Relaxed structures: TiN(001) on MoN(10−11) (δ-MoN structure)

The metal film is strained to fit the substrate, and the learned potential PET-MAD placed it. DFT then relaxed the substrate's upper half and the film's two nearest planes, with the rest of the film rigid.

The substrate's slab alone (48 Mo and 48 N atoms), relaxed in r2SCAN+rVV10:
96
Lattice="-2.0401 5.3475 0 -14.0164 -5.3475 0 0 0 29.3335" pbc="T T F"
N -11.019 -1.142 5.5
N -12.053 1.526 5.521
N -4.025 1.526 5.521
N -5.031 4.206 5.5
Mo -9.969 2.321 5.948
Mo -1.941 2.321 5.948
Mo -11.844 -2.978 5.959
N -13.986 -2.271 6.035
N -5.957 -2.271 6.035
Mo -8.965 -0.358 5.964
Mo -0.937 -0.358 5.964
Mo -12.859 -0.323 5.96
Mo -4.831 -0.323 5.96
N -14.994 0.403 6.04
N -6.966 0.403 6.04
Mo -5.856 2.369 5.959
N -8.989 -1.918 7.4
N -10.025 0.79 7.403
N -1.997 0.79 7.403
N -3.001 3.429 7.4
Mo -14.017 -3.837 7.502
Mo -15.05 -1.127 7.509
Mo -7.021 -1.127 7.509
Mo -8.029 1.51 7.502
Mo -10.037 -3.823 7.6
Mo -11.061 -1.164 7.582
Mo -4.049 1.525 7.6
Mo -5.073 4.184 7.582
N -11.995 -3.05 8.037
N -13.012 -0.368 8.037
N -4.983 -0.368 8.037
N -6.006 2.297 8.037
N -14.793 -2.587 9.15
N -8.805 2.761 9.15
N -13.87 -5.287 9.165
N -7.881 0.061 9.165
Mo -8.772 -1.941 9.602
Mo -13.848 0.828 9.644
Mo -5.819 0.828 9.644
Mo -9.876 0.952 9.602
Mo -1.848 0.952 9.602
Mo -2.784 3.406 9.602
Mo -12.786 -1.815 9.653
Mo -4.758 -1.815 9.653
N -10.764 -1.044 9.768
N -2.736 -1.044 9.768
N -9.87 -3.766 9.885
N -3.882 1.582 9.885
N -12.875 -3.374 11.139
N -13.938 -0.739 11.131
N -5.91 -0.739 11.131
N -6.887 1.973 11.139
Mo -13.946 -5.257 11.298
Mo -14.909 -2.703 11.314
Mo -10.913 -2.551 11.313
Mo -11.898 -0.024 11.308
Mo -3.87 -0.024 11.308
Mo -7.958 0.09 11.298
Mo -8.921 2.644 11.314
Mo -4.925 2.797 11.313
N -8.848 -1.857 11.769
N -9.934 0.804 11.78
N -1.906 0.804 11.78
N -2.86 3.491 11.769
N -11.736 -1.42 12.941
N -12.73 1.265 12.884
N -4.702 1.265 12.884
N -5.748 3.928 12.941
Mo -12.645 -3.34 13.353
Mo -9.701 -0.651 13.429
Mo -13.695 -0.595 13.351
Mo -5.667 -0.595 13.351
Mo -6.657 2.008 13.353
Mo -3.713 4.696 13.429
N -13.716 -5.228 13.52
N -14.711 -2.568 13.525
N -7.728 0.119 13.52
Mo -10.717 2.034 13.453
Mo -2.688 2.034 13.453
N -8.723 2.78 13.525
N -9.744 -2.186 14.897
N -10.759 0.476 14.902
N -2.731 0.476 14.902
N -3.756 3.161 14.897
Mo -11.885 -1.474 14.987
Mo -7.749 -1.439 14.967
Mo -12.907 1.189 14.987
Mo -8.776 1.247 14.981
Mo -4.879 1.189 14.987
Mo -0.748 1.247 14.981
Mo -5.897 3.874 14.987
Mo -1.761 3.908 14.967
N -12.699 -3.326 15.436
N -13.729 -0.646 15.433
N -5.7 -0.646 15.433
N -6.711 2.022 15.436

The strained film alone (40 N and 40 Ti atoms), relaxed in r2SCAN+rVV10:
80
Lattice="-2.0401 5.3475 0 -14.0164 -5.3475 0 0 0 29.3335" pbc="T T F"
N -12.412 -2.546 17.485
N -9.609 -1.477 17.485
N -6.806 -0.407 17.485
N -13.432 0.128 17.485
N -4.003 0.662 17.485
N -10.629 1.197 17.485
N -1.199 1.732 17.485
N -7.826 2.267 17.485
N -5.023 3.336 17.485
N -2.219 4.406 17.485
Ti -13.304 -4.418 17.65
Ti -10.5 -3.348 17.65
Ti -7.697 -2.279 17.65
Ti -14.324 -1.744 17.65
Ti -4.894 -1.209 17.65
Ti -11.521 -0.675 17.65
Ti -2.091 -0.14 17.65
Ti -8.717 0.395 17.65
Ti -5.914 1.464 17.65
Ti -3.111 2.534 17.65
N -13.304 -4.417 19.665
N -10.5 -3.348 19.665
Ti -12.412 -2.546 19.666
N -7.697 -2.278 19.665
N -14.324 -1.744 19.665
Ti -9.609 -1.476 19.666
N -4.894 -1.209 19.665
N -11.52 -0.674 19.665
Ti -6.805 -0.407 19.666
N -2.09 -0.14 19.665
Ti -13.432 0.128 19.666
N -8.717 0.395 19.665
Ti -4.002 0.663 19.666
Ti -10.629 1.197 19.666
N -5.914 1.465 19.665
Ti -1.199 1.732 19.666
Ti -7.825 2.267 19.666
N -3.111 2.534 19.665
Ti -5.022 3.336 19.666
Ti -2.219 4.406 19.666
Ti -13.305 -4.418 21.806
Ti -10.501 -3.348 21.806
N -12.413 -2.546 21.806
Ti -7.698 -2.279 21.806
Ti -14.325 -1.744 21.806
N -9.61 -1.477 21.806
Ti -4.895 -1.209 21.806
Ti -11.521 -0.675 21.806
N -6.806 -0.407 21.806
Ti -2.092 -0.14 21.806
N -13.433 0.127 21.806
Ti -8.718 0.395 21.806
N -4.003 0.662 21.806
N -10.63 1.197 21.806
Ti -5.915 1.464 21.806
N -1.2 1.732 21.806
N -7.827 2.266 21.806
Ti -3.112 2.534 21.806
N -5.023 3.336 21.806
N -2.22 4.405 21.806
N -13.305 -4.418 23.918
N -10.501 -3.348 23.918
Ti -12.413 -2.546 23.918
N -7.698 -2.279 23.918
N -14.325 -1.744 23.918
Ti -9.61 -1.477 23.918
N -4.895 -1.209 23.918
N -11.521 -0.675 23.918
Ti -6.806 -0.407 23.918
N -2.092 -0.14 23.918
Ti -13.433 0.127 23.918
N -8.718 0.395 23.918
Ti -4.003 0.662 23.918
Ti -10.63 1.197 23.918
N -5.915 1.464 23.918
Ti -1.2 1.732 23.918
Ti -7.827 2.266 23.918
N -3.112 2.534 23.918
Ti -5.023 3.336 23.918
Ti -2.22 4.405 23.918
